Relaxed crystal structures

Ni3CoTe8 (R-3), relaxed in r2SCAN:
{"group": "R-3", "cell": {"a": 9.1, "c": 11.206}, "sites": [["Co", "3a", 0, 0, 0], ["Ni", "9e", 0.5, 0, 0], ["Te", "6c", 0, 0, 0.3734], ["Te", "18f", 0.9144, 0.3365, 0.2109]]}

CoNi3As8 (R-3), relaxed in r2SCAN:
{"group": "R-3", "cell": {"a": 8.1, "c": 9.98}, "sites": [["Co", "3a", 0, 0, 0], ["Ni", "9e", 0.5, 0, 0], ["As", "6c", 0, 0, 0.3784], ["As", "18f", 0.91, 0.3287, 0.2082]]}

Ni3CoTe8 (P2/m), relaxed in r2SCAN:
{"group": "P2/m", "cell": {"a": 6.484, "b": 7.947, "c": 5.381, "beta": 90.14}, "sites": [["Co", "1a", 0, 0, 0], ["Ni", "1b", 0, 0.5, 0], ["Ni", "2l", 0.5, 0.249, 0.5], ["Te", "2m", 0.3652, 0, 0.2128], ["Te", "2n", 0.368, 0.5, 0.2148], ["Te", "4o", 0.8701, 0.2484, 0.2831]]}

Ni4CoTe8 (P-3m1), relaxed in r2SCAN:
{"group": "P-3m1", "cell": {"a": 7.777, "c": 5.446}, "sites": [["Co", "1a", 0, 0, 0], ["Ni", "1b", 0, 0, 0.5], ["Ni", "3e", 0.5, 0, 0], ["Te", "6i", 0.1649, 0.8351, 0.2385], ["Te", "2d", "1/3", "2/3", 0.7721]]}

Ni3CoTe8 (R-3m), relaxed in r2SCAN:
{"group": "R-3m", "cell": {"a": 7.541, "c": 18.292}, "sites": [["Co", "3b", 0, 0, 0.5], ["Ni", "9e", 0.5, 0, 0], ["Te", "6c", 0, 0, 0.2607], ["Te", "18h", 0.1806, 0.8194, 0.0816]]}

Ni3CoTe8 (Pmma), relaxed in r2SCAN:
{"group": "Pmma", "cell": {"a": 7.475, "b": 7.553, "c": 10.631}, "sites": [["Co", "2a", 0, 0, 0], ["Ni", "2d", 0, 0.5, 0.5], ["Ni", "4k", 0.25, 0.2526, 0.2484], ["Te", "4k", 0.25, 0.2287, 0.0068], ["Te", "4k", 0.25, 0.2701, 0.4894], ["Te", "4i", 0.0219, 0, 0.2364], ["Te", "4j", 0.0164, 0.5, 0.2595]]}

Ni3CoTe8 (C2/m), relaxed in r2SCAN:
{"group": "C2/m", "cell": {"a": 11.015, "b": 7.702, "c": 8.635, "beta": 129.46}, "sites": [["Ni", "2a", 0, 0, 0], ["Ni", "4f", 0.25, 0.25, 0.5], ["Co", "2b", 0, 0.5, 0], ["Te", "4i", 0.0514, 0, 0.3337], ["Te", "4i", 0.4508, 0, 0.6698], ["Te", "8j", 0.1995, 0.2532, 0.1628]]}
